Relaxed structures: P42/nmc ZrO2(001) on Fd-3m Y2Ti2O7(100)

4 cells of ZrO2(001) on 1 of Y2Ti2O7(100), with [010] along [011]; the film is strained by −0.9% and −0.9% in the plane and +0.5% along its normal. The learned potential PET-MAD placed the film on the substrate, for up to three pairs of terminations. DFT then relaxed up to 6 Å on each side of the interface, with the rest of the substrate held and the rest of the film rigid, and the same atoms of each slab alone.

The interface (112 O, 16 Ti, 16 Y and 28 Zr atoms), relaxed in r2SCAN+rVV10:
172
Lattice="7.1271 0 0 0 7.1271 0 0 0 53.76" pbc="T T F"
O 1.437 1.555 6.671
O 1.432 5.567 6.674
Y 1.88 3.56 7.596
Ti 1.342 7.125 7.585
O 6.942 0.001 8.717
O 0.252 3.563 8.925
O 2.249 1.294 9
O 2.248 5.834 9.003
O 3.549 3.562 9.416
Y 0.084 1.777 10.1
Y 0.085 5.354 10.098
Ti 3.37 1.833 10.277
Ti 3.372 5.287 10.274
O 3.602 0 11.049
O 5.123 2.097 11.235
O 5.124 5.031 11.234
O 0.037 -0.001 11.466
O 2.043 2.11 11.47
O 2.044 5.018 11.471
O 0.022 3.562 11.993
Y 5.338 0.001 12.606
Ti 5.426 3.565 12.581
Y 1.76 0 12.714
Ti 1.798 3.564 12.822
O 3.564 3.564 13.486
O 3.564 0 13.94
O 1.461 2.103 13.94
O 5.666 2.103 13.94
O 1.461 5.024 13.94
O 5.666 5.024 13.94
O 0 0 14.394
Ti 0 1.782 15.2
Y 3.564 1.782 15.2
Ti 0 5.345 15.2
Y 3.564 5.345 15.2
O 0 3.564 16.006
O 1.461 1.461 16.46
O 5.666 1.461 16.46
O 3.564 3.564 16.46
O 1.461 5.666 16.46
O 5.666 5.666 16.46
O 3.564 0 16.913
Ti 1.782 0 17.72
Ti 5.345 0 17.72
Y 1.782 3.564 17.72
Y 5.345 3.564 17.72
O 0 0 18.526
O 2.103 1.461 18.979
O 5.024 1.461 18.979
O 0 3.564 18.979
O 2.103 5.666 18.979
O 5.024 5.666 18.979
O 3.564 3.564 19.433
Y 0 1.782 20.239
Ti 3.564 1.782 20.239
Y 0 5.345 20.239
Ti 3.564 5.345 20.239
O 3.564 0 21.045
O 0 0 21.499
O 2.103 2.103 21.499
O 5.024 2.103 21.499
O 2.103 5.024 21.499
O 5.024 5.024 21.499
O 0 3.564 21.953
Ti 5.359 3.563 22.628
Y 5.305 0 22.702
Y 1.774 0.011 22.833
Ti 1.843 3.57 22.861
O 3.588 3.563 23.43
O 3.601 0 23.953
O 5.621 2.091 23.969
O 5.619 5.037 23.969
O 1.548 2.086 24.18
O 1.547 5.038 24.18
O 0.049 -0.001 24.439
Ti 6.939 1.819 25.182
Ti 6.936 5.311 25.181
Y 3.669 1.788 25.322
Y 3.668 5.341 25.323
O 0.003 3.564 25.922
O 3.849 3.564 26.434
O 5.788 1.343 26.495
O 5.786 5.784 26.495
O 3.509 0.001 26.699
Y 5.588 3.567 27.818
Ti 4.941 0.003 27.93
O 5.452 1.56 28.932
O 5.453 5.575 28.932
O 3.555 0.004 29.334
O 0.182 3.567 29.321
O 0.483 0.005 29.383
O 3.79 3.567 29.378
Zr 0.137 1.73 30.351
Zr 3.857 1.803 30.419
Zr 3.858 5.332 30.42
Zr 0.137 5.407 30.35
O 1.98 1.816 31.249
O 1.979 5.317 31.248
O 5.566 1.78 31.518
O 5.567 5.356 31.518
O 0.191 0.004 31.975
O 3.78 0.003 31.965
O 0.19 3.566 31.98
O 3.793 3.569 31.981
Zr 1.975 3.571 32.941
Zr 1.984 0.008 32.955
Zr 5.575 3.569 33.044
Zr 5.55 0.006 33.054
O 1.983 1.784 33.974
O 1.982 5.356 33.973
O 5.55 1.788 34.094
O 5.55 5.351 34.094
O 0.212 0.006 34.579
O 3.757 0.006 34.574
O 0.218 3.57 34.58
O 3.751 3.57 34.587
Zr 0.206 1.788 35.619
Zr 3.77 1.788 35.619
Zr 0.206 5.352 35.619
Zr 3.77 5.352 35.619
O 1.988 1.789 36.67
O 5.552 1.789 36.67
O 1.988 5.352 36.67
O 5.552 5.352 36.67
O 0.208 0.007 37.185
O 3.771 0.007 37.185
O 0.208 3.57 37.185
O 3.771 3.57 37.185
Zr 1.988 0.005 38.235
Zr 5.552 0.005 38.235
Zr 1.988 3.568 38.235
Zr 5.552 3.568 38.235
O 1.987 1.788 39.285
O 5.55 1.788 39.285
O 1.987 5.351 39.285
O 5.55 5.351 39.285
O 0.203 0.005 39.798
O 3.767 0.005 39.798
O 0.203 3.569 39.798
O 3.767 3.569 39.798
Zr 0.206 1.788 40.848
Zr 3.77 1.788 40.848
Zr 0.206 5.352 40.848
Zr 3.77 5.352 40.848
O 1.988 1.789 41.868
O 5.551 1.789 41.868
O 1.988 5.353 41.868
O 5.551 5.353 41.868
O 0.207 0.007 42.461
O 3.771 0.007 42.461
O 0.207 3.571 42.461
O 3.771 3.571 42.461
Zr 1.987 0 43.478
Zr 5.551 0 43.478
Zr 1.987 3.564 43.478
Zr 5.551 3.564 43.478
O 2.001 1.783 44.462
O 5.565 1.783 44.462
O 2.001 5.347 44.462
O 5.565 5.347 44.462
O 0.223 0.002 45.177
O 3.787 0.002 45.177
O 0.223 3.565 45.177
O 3.787 3.565 45.177
Zr 0.224 1.784 46.13
Zr 3.788 1.784 46.13
Zr 0.224 5.348 46.13
Zr 3.788 5.348 46.13
O 2.006 1.787 47.091
O 5.569 1.787 47.091
O 2.006 5.351 47.091
O 5.569 5.351 47.091

The strained slab of P42/nmc ZrO2(001) alone (56 O and 28 Zr atoms), relaxed in r2SCAN+rVV10:
84
Lattice="7.1271 0 0 0 7.1271 0 0 0 32" pbc="T T F"
O 0.195 0.282 7.14
O 3.758 3.409 7.144
O 0.195 3.845 7.141
O 3.758 6.972 7.143
Zr 3.759 1.6 8.091
Zr 0.196 2.089 8.088
Zr 3.759 5.164 8.092
Zr 0.196 5.653 8.086
O 1.978 1.851 9.037
O 5.54 1.851 9.037
O 1.977 5.415 9.037
O 5.542 5.415 9.037
O 0.195 0.001 9.789
O 3.758 0.118 9.792
O 0.195 3.562 9.79
O 3.759 3.684 9.793
Zr 1.978 0.006 10.767
Zr 5.54 0.006 10.768
Zr 1.978 3.57 10.768
Zr 5.54 3.57 10.768
O 1.974 1.792 11.781
O 5.537 1.792 11.781
O 1.973 5.356 11.781
O 5.538 5.356 11.781
O 0.191 0.011 12.37
O 3.755 0.005 12.37
O 0.191 3.574 12.371
O 3.755 3.569 12.37
Zr 0.2 1.789 13.395
Zr 3.763 1.789 13.395
Zr 0.2 5.353 13.395
Zr 3.763 5.353 13.395
O 1.981 1.79 14.446
O 5.545 1.79 14.446
O 1.981 5.353 14.446
O 5.545 5.353 14.446
O 0.201 0.008 14.961
O 3.764 0.008 14.961
O 0.201 3.571 14.961
O 3.764 3.571 14.961
Zr 1.981 0.006 16.011
Zr 5.545 0.006 16.011
Zr 1.981 3.57 16.011
Zr 5.545 3.57 16.011
O 1.98 1.789 17.061
O 5.543 1.789 17.061
O 1.98 5.352 17.061
O 5.543 5.352 17.061
O 0.197 0.006 17.574
O 3.76 0.006 17.574
O 0.197 3.57 17.574
O 3.76 3.57 17.574
Zr 0.2 1.789 18.624
Zr 3.763 1.789 18.624
Zr 0.2 5.353 18.624
Zr 3.763 5.353 18.624
O 1.981 1.79 19.644
O 5.545 1.79 19.644
O 1.981 5.354 19.644
O 5.545 5.354 19.644
O 0.201 0.008 20.237
O 3.764 0.008 20.237
O 0.201 3.572 20.237
O 3.764 3.572 20.237
Zr 1.98 0.001 21.254
Zr 5.544 0.001 21.254
Zr 1.98 3.565 21.254
Zr 5.544 3.565 21.254
O 1.995 1.784 22.238
O 5.558 1.784 22.238
O 1.995 5.348 22.238
O 5.558 5.348 22.238
O 0.216 0.003 22.953
O 3.78 0.003 22.953
O 0.216 3.566 22.953
O 3.78 3.566 22.953
Zr 0.217 1.785 23.906
Zr 3.781 1.785 23.906
Zr 0.217 5.349 23.906
Zr 3.781 5.349 23.906
O 1.999 1.788 24.867
O 5.562 1.788 24.867
O 1.999 5.352 24.867
O 5.562 5.352 24.867

The interface (112 O, 16 Ti, 16 Y and 28 Zr atoms), relaxed in r2SCAN+rVV10:
172
Lattice="7.1271 0 0 0 7.1271 0 0 0 53.76" pbc="T T F"
O 1.925 5.839 6.637
Y 2.168 3.989 7.891
Ti 1.789 7.102 7.892
O 2.769 1.557 8.376
O 0.155 0.417 8.502
O 0.303 3.689 8.8
O 4.84 6.044 8.939
O 2.008 5.826 9.169
O 3.584 3.689 9.528
Y 6.817 5.609 9.773
Ti 3.458 1.916 10.16
Y 7.096 2.03 10.169
Ti 3.726 5.542 10.211
O 3.562 0.151 11.075
O 5.071 2.2 11.149
O 2.003 2.161 11.197
O 7.112 0.076 11.325
O 5.132 5.122 11.396
O 2.234 5.06 11.545
O 7.118 3.546 11.961
Ti 1.793 3.687 12.647
Y 1.768 7.095 12.607
Y 5.387 0.023 12.665
Ti 5.38 3.6 12.672
O 3.564 3.564 13.451
O 3.564 0 13.905
O 1.461 2.103 13.905
O 5.666 2.103 13.905
O 1.461 5.024 13.905
O 5.666 5.024 13.905
O 0 0 14.359
Ti 0 1.782 15.165
Y 3.564 1.782 15.165
Ti 0 5.345 15.165
Y 3.564 5.345 15.165
O 0 3.564 15.971
O 1.461 1.461 16.424
O 5.666 1.461 16.424
O 3.564 3.564 16.424
O 1.461 5.666 16.424
O 5.666 5.666 16.424
O 3.564 0 16.878
Ti 1.782 0 17.684
Ti 5.345 0 17.684
Y 1.782 3.564 17.684
Y 5.345 3.564 17.684
O 0 0 18.49
O 2.103 1.461 18.944
O 5.024 1.461 18.944
O 0 3.564 18.944
O 2.103 5.666 18.944
O 5.024 5.666 18.944
O 3.564 3.564 19.398
Y 0 1.782 20.204
Ti 3.564 1.782 20.204
Y 0 5.345 20.204
Ti 3.564 5.345 20.204
O 3.564 0 21.01
O 0 0 21.464
O 2.103 2.103 21.464
O 5.024 2.103 21.464
O 2.103 5.024 21.464
O 5.024 5.024 21.464
O 0 3.564 21.918
Y 1.812 0.006 22.715
Y 5.334 0.05 22.744
Ti 5.354 3.439 22.733
Ti 1.802 3.534 22.683
O 3.549 3.583 23.423
O 5.693 2.088 23.921
O 1.536 2.052 23.951
O 3.562 7.098 23.981
O 1.498 5.014 24.145
O 5.591 5.029 24.092
O 0.003 7.062 24.364
Y 3.543 5.157 25.142
Ti 7.029 5.28 25.146
Ti 0.22 1.658 25.265
Y 3.436 1.674 25.443
O 0.045 3.545 25.814
O 1.452 1.28 26.445
O 5.684 1.363 26.426
O 3.96 3.537 26.456
O 3.752 6.821 26.705
O 6.251 5.667 26.955
Y 5.822 3.332 27.562
Ti 5.27 7.096 27.568
O 5.856 1.452 28.918
O 0.422 3.482 29.309
O 4.273 6.747 29.348
O 4.329 3.503 29.401
O 0.704 6.778 29.407
Zr 0.498 1.506 30.184
Zr 4.347 1.589 30.375
Zr 0.64 5.11 30.444
Zr 4.202 5.128 30.497
O 2.387 1.736 30.957
O 2.43 5.079 31.427
O 5.981 5.205 31.405
O 6.045 1.529 31.512
O 4.243 3.266 32.018
O 0.609 3.382 32.024
O 0.686 6.912 32.04
O 4.165 6.99 32.007
Zr 2.405 3.217 32.933
Zr 6.005 6.828 33.008
Zr 6.007 3.207 33.094
Zr 2.42 6.741 33.074
O 2.414 1.468 33.969
O 5.995 1.424 34.119
O 2.431 4.956 34.061
O 5.986 5.048 34.056
O 0.611 3.216 34.623
O 4.246 3.214 34.629
O 0.693 6.779 34.625
O 4.156 6.782 34.618
Zr 0.651 1.434 35.653
Zr 4.214 1.434 35.653
Zr 0.651 4.998 35.653
Zr 4.214 4.998 35.653
O 2.433 1.435 36.703
O 5.996 1.435 36.703
O 2.433 4.998 36.703
O 5.996 4.998 36.703
O 0.652 3.216 37.218
O 4.215 3.216 37.218
O 0.652 6.78 37.218
O 4.215 6.78 37.218
Zr 2.433 3.215 38.269
Zr 5.996 3.215 38.269
Zr 2.433 6.778 38.269
Zr 5.996 6.778 38.269
O 2.431 1.434 39.319
O 5.995 1.434 39.319
O 2.431 4.997 39.319
O 5.995 4.997 39.319
O 0.648 3.215 39.832
O 4.211 3.215 39.832
O 0.648 6.778 39.832
O 4.211 6.778 39.832
Zr 0.651 1.434 40.881
Zr 4.214 1.434 40.881
Zr 0.651 4.998 40.881
Zr 4.214 4.998 40.881
O 2.432 1.435 41.902
O 5.996 1.435 41.902
O 2.432 4.999 41.902
O 5.996 4.999 41.902
O 0.652 3.217 42.495
O 4.215 3.217 42.495
O 0.652 6.78 42.495
O 4.215 6.78 42.495
Zr 2.431 3.21 43.511
Zr 5.995 3.21 43.511
Zr 2.431 6.774 43.511
Zr 5.995 6.774 43.511
O 2.446 1.429 44.495
O 6.009 1.429 44.495
O 2.446 4.993 44.495
O 6.009 4.993 44.495
O 0.667 3.212 45.211
O 4.231 3.212 45.211
O 0.667 6.775 45.211
O 4.231 6.775 45.211
Zr 0.669 1.43 46.164
Zr 4.232 1.43 46.164
Zr 0.669 4.994 46.164
Zr 4.232 4.994 46.164
O 2.45 1.433 47.125
O 6.014 1.433 47.125
O 2.45 4.997 47.125
O 6.014 4.997 47.125
